Relaxed structures from a DFT study of Zn on Co's site at the basal ⟨a⟩ edge dislocation in Co (P63/mmc)

They can include metastable forms and reference structures, such as a clean host or a free molecule. Learned potentials proposed many of the starting structures, and made any amorphous part.

The defect in the dipole's cell (Co743Zn, net moment 1232.8 μB), relaxed in RPBE with the first 502 atoms held:
744
Lattice="39.1538 0 0 0.0682 24.4975 2.1788 0 0 8.7151" pbc="T T T"
Co 9.427 5.296 0.511
Co 12.111 5.293 0.528
Co 6.728 5.303 0.561
Co 14.832 5.261 0.603
Co 19.924 0.987 0.742
Co 17.309 1.12 0.718
Co 14.694 1.227 0.691
Co 6.795 1.272 0.68
Co 9.428 1.291 0.673
Co 12.07 1.279 0.676
Co 25.227 4.828 0.71
Co 22.678 4.904 0.705
Co 20.113 5.01 0.694
Co 17.511 5.135 0.667
Co 25.126 0.775 0.777
Co 22.529 0.862 0.76
Co 5.88 9.446 0.857
Co 10.704 9.447 0.927
Co 8.297 9.457 0.914
Co 13.114 9.45 0.887
Co 8.098 3.301 1.234
Co 10.758 3.294 1.22
Co 16.056 3.208 1.316
Co 13.414 3.287 1.257
Co 24.245 15.09 1.342
Co 23.881 2.838 1.432
Co 21.295 2.939 1.408
Co 18.688 3.068 1.37
Co 24.046 6.899 1.417
Co 21.556 6.989 1.432
Co 24.162 10.996 1.392
Co 21.711 11.099 1.433
Co 21.816 15.221 1.413
Co 19.091 7.109 1.463
Co 16.668 7.256 1.538
Co 19.27 11.233 1.478
Co 16.831 11.371 1.524
Co 19.377 15.364 1.459
Co 2.073 15.455 1.482
Co 4.541 15.55 1.504
Co 16.923 15.485 1.489
Co 7.018 15.61 1.521
Co 9.498 15.634 1.53
Co 11.977 15.621 1.527
Co 14.454 15.571 1.511
Co 7.053 11.51 1.598
Co 9.497 11.519 1.625
Co 11.937 11.513 1.614
Co 14.385 11.471 1.573
Co 7.105 7.394 1.748
Co 14.284 7.38 1.679
Co 9.499 7.357 1.81
Co 11.901 7.366 1.789
Co 29.078 17.145 2.542
Co 26.68 17.123 2.584
Co 31.478 17.118 2.581
Co 8.084 5.301 2.708
Co 10.768 5.293 2.689
Co 13.466 5.29 2.739
Co 26.629 12.991 2.748
Co 24.3 17.139 2.715
Co 33.857 17.119 2.71
Co 16.184 5.202 2.819
Co 24.104 8.946 2.848
Co 24.179 13.047 2.793
Co 21.736 13.16 2.842
Co 21.909 17.282 2.842
Co 36.248 17.255 2.838
Co 23.828 0.813 2.948
Co 21.228 0.921 2.93
Co 18.617 1.054 2.909
Co 5.487 1.244 2.867
Co 16.001 1.18 2.883
Co 8.109 1.286 2.854
Co 10.75 1.288 2.852
Co 13.384 1.26 2.861
Co 23.953 4.862 2.887
Co 21.398 4.954 2.88
Co 18.818 5.07 2.862
Co 21.639 9.041 2.872
Co 19.189 9.169 2.905
Co 19.297 13.301 2.887
Co 16.854 13.429 2.932
Co 19.474 17.422 2.902
Co 38.682 17.392 2.898
Co 2 17.507 2.923
Co 17 17.535 2.927
Co 4.494 17.596 2.936
Co 14.507 17.618 2.94
Co 6.996 17.656 2.944
Co 9.501 17.681 2.947
Co 12.005 17.668 2.946
Co 1.774 21.559 2.94
Co 17.234 21.588 2.938
Co 4.356 21.657 2.92
Co 6.929 21.723 2.91
Co 12.077 21.736 2.91
Co 14.652 21.68 2.919
Co 9.502 21.751 2.907
Co 26.424 0.747 2.964
Co 16.754 9.315 2.956
Co 14.325 9.43 3.032
Co 4.591 13.5 2.958
Co 14.402 13.522 2.971
Co 7.047 13.562 2.987
Co 9.499 13.581 2.998
Co 11.949 13.57 2.994
Co 22.46 21.324 3.022
Co 35.703 21.3 3.024
Co 38.328 21.434 2.974
Co 19.834 21.465 2.972
Co 9.501 9.449 3.107
Co 7.091 9.462 3.068
Co 11.908 9.45 3.091
Co 25.101 21.222 3.082
Co 27.752 21.205 3.129
Co 30.413 21.201 3.13
Co 33.064 21.208 3.083
Co 6.774 3.299 3.437
Co 9.428 3.297 3.399
Co 12.088 3.293 3.412
Co 27.871 15.05 3.433
Co 17.375 3.14 3.523
Co 14.736 3.26 3.465
Co 25.459 15.054 3.483
Co 25.169 2.801 3.617
Co 22.59 2.884 3.6
Co 19.995 3.001 3.57
Co 22.799 6.94 3.602
Co 20.319 7.046 3.622
Co 22.936 11.042 3.591
Co 25.389 10.961 3.555
Co 20.49 11.164 3.634
Co 23.031 15.149 3.56
Co 20.598 15.294 3.617
Co 3.142 19.59 3.646
Co 15.861 19.616 3.647
Co 5.689 19.667 3.643
Co 8.231 19.712 3.642
Co 10.772 19.718 3.642
Co 13.314 19.685 3.644
Co 21.213 23.411 3.63
Co 18.601 23.545 3.607
Co 3.012 23.633 3.595
Co 5.606 23.722 3.579
Co 13.402 23.739 3.573
Co 15.998 23.662 3.589
Co 8.2 23.768 3.565
Co 10.802 23.773 3.561
Co 17.873 7.18 3.671
Co 18.051 11.304 3.68
Co 15.61 11.429 3.727
Co 18.152 15.428 3.654
Co 3.305 15.506 3.672
Co 15.69 15.533 3.68
Co 5.779 15.585 3.692
Co 8.258 15.627 3.706
Co 10.738 15.632 3.709
Co 13.216 15.601 3.699
Co 34.491 19.244 3.732
Co 23.664 19.266 3.73
Co 21.01 19.397 3.677
Co 37.147 19.369 3.677
Co 0.583 19.487 3.654
Co 18.421 19.517 3.656
Co 26.449 23.228 3.676
Co 29.087 23.209 3.681
Co 23.829 23.294 3.657
Co 15.473 7.331 3.782
Co 5.828 11.487 3.755
Co 8.277 11.519 3.794
Co 10.717 11.517 3.803
Co 13.16 11.499 3.775
Co 26.388 19.205 3.81
Co 29.078 19.205 3.846
Co 31.767 19.197 3.812
Co 13.095 7.382 3.925
Co 8.299 7.373 3.97
Co 10.701 7.354 3.988
Co 27.876 17.14 4.731
Co 30.28 17.137 4.73
Co 25.489 17.111 4.819
Co 32.668 17.101 4.815
Co 6.728 5.302 4.919
Co 9.427 5.296 4.868
Co 12.111 5.294 4.886
Co 25.404 13.011 4.948
Co 14.694 1.227 5.049
Co 6.795 1.272 5.037
Co 9.428 1.291 5.031
Co 12.07 1.279 5.034
Co 17.511 5.135 5.024
Co 14.831 5.261 4.96
Co 25.342 8.911 5.017
Co 22.87 8.989 5.038
Co 22.956 13.097 4.997
Co 20.517 13.23 5.044
Co 23.109 17.205 4.966
Co 35.048 17.182 4.961
Co 25.126 0.775 5.135
Co 22.529 0.862 5.118
Co 19.924 0.987 5.099
Co 17.309 1.12 5.075
Co 25.227 4.828 5.067
Co 22.678 4.904 5.063
Co 20.113 5.01 5.052
Co 20.412 9.102 5.065
Co 17.97 9.241 5.106
Co 18.077 13.368 5.088
Co 15.628 13.481 5.131
Co 37.459 17.326 5.054
Co 20.697 17.355 5.057
Co 0.76 17.452 5.092
Co 18.241 17.482 5.096
Co 3.245 17.555 5.109
Co 5.744 17.63 5.119
Co 13.257 17.647 5.123
Co 15.755 17.58 5.113
Co 8.248 17.673 5.125
Co 10.753 17.679 5.126
Co 0.477 21.499 5.134
Co 18.531 21.53 5.132
Co 3.067 21.612 5.108
Co 15.941 21.639 5.106
Co 5.642 21.695 5.093
Co 8.215 21.742 5.087
Co 10.789 21.749 5.087
Co 13.364 21.713 5.092
Co 5.88 9.446 5.214
Co 15.539 9.382 5.171
Co 13.114 9.45 5.245
Co 5.819 13.536 5.153
Co 8.274 13.576 5.174
Co 10.724 13.579 5.176
Co 13.175 13.552 5.164
Co 34.384 21.243 5.232
Co 23.78 21.263 5.231
Co 21.144 21.395 5.174
Co 37.018 21.367 5.176
Co 10.704 9.447 5.285
Co 8.297 9.457 5.272
Co 26.425 21.207 5.288
Co 29.083 21.204 5.315
Co 31.741 21.198 5.289
Co 8.099 3.301 5.591
Co 10.759 3.294 5.577
Co 13.414 3.287 5.615
Co 26.667 15.046 5.632
Co 29.075 15.052 5.604
Co 18.688 3.068 5.727
Co 16.056 3.208 5.674
Co 24.162 10.996 5.749
Co 24.245 15.089 5.7
Co 6.902 23.75 5.75
Co 9.5 23.775 5.739
Co 12.103 23.761 5.744
Co 23.881 2.838 5.789
Co 21.295 2.939 5.766
Co 24.046 6.899 5.774
Co 21.556 6.989 5.789
Co 19.091 7.109 5.82
Co 21.711 11.099 5.791
Co 19.27 11.233 5.835
Co 21.816 15.221 5.771
Co 19.377 15.364 5.816
Co 2.073 15.455 5.839
Co 16.923 15.485 5.847
Co 38.447 19.429 5.842
Co 1.865 19.542 5.828
Co 19.71 19.459 5.843
Co 4.416 19.633 5.823
Co 17.138 19.57 5.829
Co 6.96 19.694 5.821
Co 9.501 19.72 5.82
Co 12.043 19.706 5.822
Co 14.587 19.655 5.824
Co 22.522 23.348 5.822
Co 25.137 23.254 5.847
Co 19.906 23.478 5.797
Co 17.298 23.608 5.777
Co 4.309 23.683 5.766
Co 14.7 23.706 5.76
Co 16.668 7.256 5.895
Co 16.831 11.371 5.882
Co 14.385 11.471 5.93
Co 4.541 15.55 5.861
Co 7.018 15.61 5.879
Co 9.498 15.634 5.888
Co 11.977 15.621 5.884
Co 14.454 15.571 5.869
Co 22.325 19.331 5.877
Co 35.831 19.305 5.878
Co 27.766 23.214 5.859
Co 14.284 7.38 6.036
Co 7.053 11.51 5.956
Co 9.497 11.519 5.982
Co 11.937 11.513 5.972
Co 25.026 19.218 5.951
Co 27.737 19.205 6.015
Co 30.42 19.202 6.016
Co 33.129 19.204 5.953
Co 7.105 7.393 6.106
Co 11.901 7.366 6.147
Co 9.498 7.357 6.167
Co 26.68 17.123 6.941
Co 29.078 17.146 6.9
Co 31.477 17.117 6.939
Co 10.768 5.293 7.047
Co 8.084 5.301 7.065
Co 13.467 5.29 7.097
Co 26.629 12.991 7.106
Co 24.3 17.137 7.073
Co 33.857 17.12 7.067
Co 5.487 1.244 7.225
Co 16.001 1.18 7.24
Co 8.109 1.286 7.211
Co 10.75 1.288 7.21
Co 13.385 1.26 7.218
Co 23.953 4.862 7.244
Co 21.398 4.954 7.237
Co 18.818 5.07 7.22
Co 16.184 5.202 7.176
Co 24.104 8.946 7.205
Co 21.639 9.041 7.229
Co 24.179 13.047 7.151
Co 21.736 13.16 7.199
Co 19.297 13.3 7.245
Co 21.909 17.282 7.2
Co 36.248 17.255 7.195
Co 26.424 0.747 7.322
Co 23.828 0.813 7.305
Co 21.228 0.921 7.288
Co 18.617 1.054 7.266
Co 19.189 9.169 7.262
Co 16.754 9.314 7.314
Co 16.854 13.429 7.289
Co 4.591 13.5 7.315
Co 14.402 13.522 7.328
Co 7.047 13.562 7.345
Co 19.474 17.422 7.259
Co 38.682 17.392 7.256
Co 2 17.507 7.28
Co 17.001 17.535 7.285
Co 4.494 17.596 7.293
Co 14.507 17.618 7.297
Co 6.996 17.656 7.302
Co 9.501 17.681 7.305
Co 12.005 17.668 7.304
Co 38.328 21.434 7.332
Co 19.834 21.465 7.33
Co 1.774 21.558 7.298
Co 17.234 21.588 7.296
Co 4.356 21.658 7.278
Co 6.929 21.723 7.268
Co 12.077 21.736 7.267
Co 14.652 21.68 7.276
Co 9.502 21.751 7.265
Co 14.325 9.43 7.389
Co 7.091 9.461 7.426
Co 11.908 9.45 7.449
Co 9.499 13.581 7.356
Co 11.949 13.57 7.351
Co 25.101 21.222 7.439
Co 33.064 21.208 7.441
Co 22.461 21.324 7.38
Co 35.703 21.3 7.382
Co 9.501 9.449 7.464
Co 27.753 21.205 7.486
Co 30.413 21.201 7.487
Co 6.773 3.299 7.794
Co 9.428 3.296 7.756
Co 12.088 3.293 7.769
Co 14.736 3.26 7.823
Co 25.459 15.055 7.841
Co 27.871 15.051 7.79
Co 19.995 3.001 7.927
Co 17.375 3.14 7.881
Co 22.936 11.042 7.948
Co 25.389 10.961 7.912
Co 23.031 15.149 7.917
Co 5.605 23.722 7.937
Co 13.402 23.739 7.93
Co 15.998 23.662 7.947
Co 8.2 23.768 7.922
Co 10.802 23.773 7.919
Co 25.169 2.801 7.975
Co 22.59 2.884 7.958
Co 22.799 6.94 7.959
Co 20.319 7.046 7.98
Co 17.873 7.18 8.028
Co 20.49 11.164 7.992
Co 18.051 11.304 8.037
Co 20.598 15.294 7.975
Co 18.152 15.428 8.011
Co 3.305 15.506 8.03
Co 15.69 15.532 8.037
Co 5.779 15.585 8.049
Co 21.01 19.397 8.035
Co 37.147 19.368 8.035
Co 0.583 19.487 8.012
Co 18.421 19.517 8.013
Co 3.142 19.59 8.003
Co 15.861 19.616 8.005
Co 5.689 19.667 8
Co 8.231 19.712 7.999
Co 10.772 19.718 8
Co 13.314 19.685 8.001
Co 26.449 23.228 8.033
Co 29.087 23.209 8.039
Co 23.829 23.294 8.014
Co 21.214 23.411 7.987
Co 18.601 23.545 7.965
Co 3.012 23.633 7.953
Co 15.473 7.33 8.139
Co 15.61 11.429 8.085
Co 5.828 11.487 8.112
Co 13.16 11.5 8.132
Co 8.258 15.627 8.063
Co 10.738 15.632 8.067
Co 13.216 15.601 8.056
Co 34.491 19.245 8.09
Co 23.664 19.265 8.088
Co 8.276 11.519 8.152
Co 10.717 11.517 8.16
Co 26.389 19.205 8.168
Co 29.079 19.205 8.204
Co 31.768 19.196 8.169
Co 8.298 7.372 8.327
Co 10.701 7.354 8.346
Co 13.095 7.382 8.282
Co 27.876 17.14 9.089
Co 30.281 17.137 9.088
Co 25.489 17.112 9.176
Co 32.668 17.101 9.172
Co 25.404 13.012 9.306
Co 23.109 17.205 9.323
Co 35.048 17.182 9.318
Co 25.342 8.911 9.374
Co 22.87 8.989 9.395
Co 20.412 9.102 9.423
Co 22.956 13.097 9.354
Co 20.517 13.23 9.401
Co 18.077 13.368 9.446
Co 37.459 17.326 9.411
Co 20.697 17.355 9.415
Co 0.76 17.452 9.449
Co 5.642 21.695 9.45
Co 8.215 21.742 9.444
Co 10.789 21.749 9.444
Co 13.364 21.713 9.449
Co 17.97 9.241 9.464
Co 15.539 9.382 9.529
Co 5.819 13.536 9.511
Co 15.628 13.481 9.489
Co 8.274 13.576 9.531
Co 10.724 13.579 9.534
Co 13.175 13.551 9.521
Co 18.241 17.482 9.453
Co 3.245 17.555 9.466
Co 5.744 17.63 9.477
Co 13.257 17.647 9.48
Co 15.755 17.58 9.471
Co 8.248 17.673 9.482
Co 10.753 17.679 9.484
Co 21.144 21.395 9.532
Co 37.018 21.367 9.533
Co 0.477 21.499 9.492
Co 18.531 21.53 9.49
Co 3.066 21.612 9.465
Co 15.941 21.639 9.463
Co 26.425 21.207 9.645
Co 31.741 21.198 9.647
Co 34.384 21.243 9.589
Co 23.78 21.263 9.588
Co 29.083 21.204 9.672
Co 26.667 15.047 9.99
Co 29.075 15.052 9.961
Co 17.298 23.608 10.134
Co 4.309 23.683 10.124
Co 6.902 23.75 10.108
Co 14.7 23.706 10.117
Co 9.5 23.776 10.097
Co 12.103 23.761 10.102
Co 22.325 19.33 10.234
Co 35.831 19.305 10.236
Co 38.447 19.429 10.2
Co 1.865 19.542 10.185
Co 19.71 19.459 10.2
Co 4.416 19.632 10.18
Co 17.138 19.57 10.187
Co 6.96 19.694 10.178
Co 9.501 19.72 10.178
Co 12.043 19.706 10.179
Co 14.587 19.655 10.181
Co 27.766 23.214 10.216
Co 22.522 23.348 10.18
Co 25.137 23.254 10.204
Co 19.906 23.478 10.154
Co 25.026 19.219 10.308
Co 33.129 19.204 10.31
Co 27.738 19.205 10.373
Co 30.42 19.201 10.373
Co 4.013 5.225 0.642
Co 38.116 0.951 0.747
Co 1.57 1.084 0.726
Co 4.182 1.201 0.7
Co 27.768 4.785 0.712
Co 30.309 4.78 0.713
Co 32.85 4.819 0.716
Co 35.4 4.851 0.728
Co 37.956 4.984 0.708
Co 1.381 5.099 0.687
Co 27.724 0.73 0.791
Co 30.326 0.725 0.793
Co 32.923 0.757 0.781
Co 35.516 0.836 0.766
Co 2.817 3.166 1.346
Co 5.453 3.277 1.288
Co 29.031 2.748 1.447
Co 26.456 2.773 1.443
Co 31.606 2.763 1.446
Co 34.178 2.822 1.441
Co 36.757 2.913 1.425
Co 0.198 3.03 1.392
Co 26.545 6.84 1.409
Co 29.047 6.818 1.406
Co 31.548 6.834 1.41
Co 34.048 6.884 1.449
Co 39.042 7.077 1.449
Co 26.615 10.937 1.364
Co 29.065 10.919 1.356
Co 31.516 10.931 1.363
Co 33.97 10.981 1.391
Co 36.426 11.073 1.428
Co 36.336 15.196 1.408
Co 36.564 6.966 1.46
Co 2.329 7.209 1.495
Co 38.872 11.201 1.465
Co 2.16 11.333 1.507
Co 38.775 15.333 1.453
Co 4.728 7.351 1.607
Co 4.603 11.449 1.552
Co 29.07 12.981 2.728
Co 31.512 12.984 2.746
Co 2.688 5.163 2.847
Co 5.366 5.279 2.782
Co 26.579 8.887 2.83
Co 29.058 8.865 2.823
Co 31.538 8.881 2.829
Co 33.962 13.032 2.792
Co 36.408 13.136 2.838
Co 36.814 0.893 2.937
Co 0.265 1.019 2.916
Co 2.876 1.147 2.892
Co 26.497 4.802 2.89
Co 29.039 4.779 2.891
Co 31.58 4.794 2.891
Co 34.123 4.845 2.9
Co 36.675 4.929 2.897
Co 0.086 5.04 2.876
Co 34.016 8.935 2.853
Co 36.49 9.022 2.874
Co 38.947 9.136 2.893
Co 2.235 9.27 2.933
Co 38.849 13.268 2.879
Co 2.139 13.396 2.918
Co 29.025 0.723 2.973
Co 31.625 0.737 2.966
Co 34.219 0.794 2.953
Co 4.666 9.403 2.997
Co 30.278 15.047 3.431
Co 1.505 3.098 3.549
Co 4.134 3.23 3.496
Co 27.84 10.924 3.537
Co 30.289 10.92 3.536
Co 32.69 15.043 3.48
Co 27.743 2.755 3.625
Co 30.317 2.751 3.626
Co 32.889 2.787 3.623
Co 35.466 2.86 3.614
Co 38.053 2.968 3.588
Co 27.796 6.824 3.586
Co 30.3 6.821 3.586
Co 25.294 6.865 3.591
Co 32.805 6.856 3.591
Co 35.308 6.923 3.608
Co 37.801 7.02 3.616
Co 1.111 7.141 3.645
Co 32.742 10.952 3.553
Co 35.2 11.026 3.588
Co 37.652 11.136 3.626
Co 35.12 15.126 3.554
Co 37.553 15.265 3.612
Co 0.845 15.396 3.647
Co 36.956 23.382 3.636
Co 0.411 23.51 3.614
Co 3.533 7.281 3.721
Co 0.94 11.266 3.664
Co 3.381 11.396 3.708
Co 31.725 23.218 3.678
Co 34.342 23.274 3.661
Co 5.917 7.396 3.861
Co 27.85 12.983 4.912
Co 30.289 12.98 4.911
Co 32.736 13.001 4.946
Co 1.382 5.1 5.043
Co 4.013 5.226 4.999
Co 27.818 8.871 5.004
Co 30.295 8.869 5.003
Co 32.772 8.904 5.013
Co 35.255 8.972 5.036
Co 35.186 13.08 4.994
Co 37.628 13.201 5.038
Co 27.723 0.73 5.149
Co 30.325 0.725 5.15
Co 32.921 0.76 5.138
Co 35.516 0.836 5.124
Co 38.117 0.954 5.105
Co 1.571 1.084 5.083
Co 4.182 1.201 5.058
Co 27.768 4.785 5.069
Co 30.307 4.78 5.07
Co 32.845 4.816 5.068
Co 35.397 4.887 5.073
Co 37.96 4.982 5.059
Co 37.724 9.077 5.056
Co 1.018 9.202 5.09
Co 3.452 9.34 5.14
Co 0.916 13.333 5.077
Co 3.364 13.453 5.117
Co 5.453 3.277 5.645
Co 31.482 15.039 5.63
Co 0.201 3.03 5.749
Co 2.817 3.166 5.704
Co 26.615 10.937 5.722
Co 29.064 10.919 5.713
Co 31.513 10.932 5.72
Co 33.97 10.981 5.747
Co 33.904 15.073 5.695
Co 29.029 2.748 5.805
Co 26.456 2.773 5.801
Co 31.602 2.763 5.803
Co 34.175 2.821 5.795
Co 36.759 2.913 5.778
Co 26.544 6.84 5.767
Co 29.046 6.817 5.765
Co 31.542 6.833 5.764
Co 34.035 6.886 5.755
Co 36.577 6.97 5.764
Co 39.046 7.077 5.804
Co 36.428 11.074 5.784
Co 38.875 11.202 5.823
Co 36.335 15.195 5.765
Co 38.774 15.332 5.81
Co 33.036 23.239 5.85
Co 35.649 23.323 5.826
Co 38.261 23.445 5.803
Co 1.713 23.574 5.783
Co 2.33 7.209 5.855
Co 2.161 11.333 5.865
Co 4.603 11.449 5.91
Co 30.408 23.209 5.859
Co 4.729 7.352 5.964
Co 5.366 5.28 7.14
Co 29.07 12.982 7.086
Co 31.511 12.984 7.104
Co 33.96 13.036 7.147
Co 2.876 1.147 7.249
Co 26.497 4.802 7.247
Co 29.037 4.778 7.25
Co 31.573 4.792 7.249
Co 34.107 4.81 7.244
Co 36.693 4.899 7.241
Co 0.093 5.038 7.233
Co 2.687 5.163 7.206
Co 26.579 8.887 7.188
Co 29.057 8.865 7.181
Co 31.532 8.883 7.187
Co 34.008 8.97 7.196
Co 36.497 9.056 7.22
Co 36.409 13.14 7.195
Co 38.849 13.268 7.237
Co 29.024 0.723 7.33
Co 31.625 0.737 7.324
Co 34.217 0.791 7.309
Co 36.817 0.889 7.292
Co 0.266 1.018 7.273
Co 38.952 9.138 7.251
Co 2.236 9.27 7.291
Co 2.139 13.396 7.276
Co 4.667 9.403 7.354
Co 30.277 15.047 7.789
Co 32.69 15.043 7.838
Co 38.054 2.97 7.945
Co 1.506 3.097 7.908
Co 4.134 3.23 7.854
Co 27.793 6.824 7.944
Co 30.299 6.821 7.944
Co 25.294 6.865 7.949
Co 32.775 6.854 7.942
Co 27.84 10.924 7.895
Co 30.288 10.921 7.894
Co 32.74 10.95 7.91
Co 35.198 11.047 7.945
Co 35.12 15.128 7.912
Co 30.317 2.75 7.984
Co 27.743 2.755 7.983
Co 32.889 2.789 7.98
Co 35.468 2.844 7.967
Zn 35.307 6.92 7.961
Co 37.83 7.019 7.968
Co 1.112 7.141 8.004
Co 37.652 11.134 7.982
Co 0.941 11.267 8.022
Co 37.554 15.265 7.97
Co 0.845 15.396 8.005
Co 31.725 23.218 8.035
Co 34.343 23.274 8.018
Co 36.956 23.381 7.992
Co 0.411 23.511 7.971
Co 3.536 7.281 8.079
Co 3.381 11.396 8.066
Co 5.917 7.397 8.218
Co 27.85 12.983 9.27
Co 30.29 12.98 9.269
Co 32.737 13.004 9.303
Co 27.819 8.871 9.361
Co 30.298 8.869 9.361
Co 32.778 8.898 9.374
Co 35.255 9.012 9.407
Co 37.721 9.072 9.418
Co 1.016 9.202 9.448
Co 35.187 13.082 9.354
Co 37.628 13.204 9.395
Co 0.916 13.334 9.435
Co 3.451 9.34 9.498
Co 3.364 13.453 9.475
Co 31.482 15.04 9.988
Co 33.904 15.073 10.053
Co 1.713 23.574 10.14
Co 30.408 23.209 10.217
Co 33.035 23.238 10.208
Co 35.649 23.322 10.184
Co 38.262 23.445 10.161
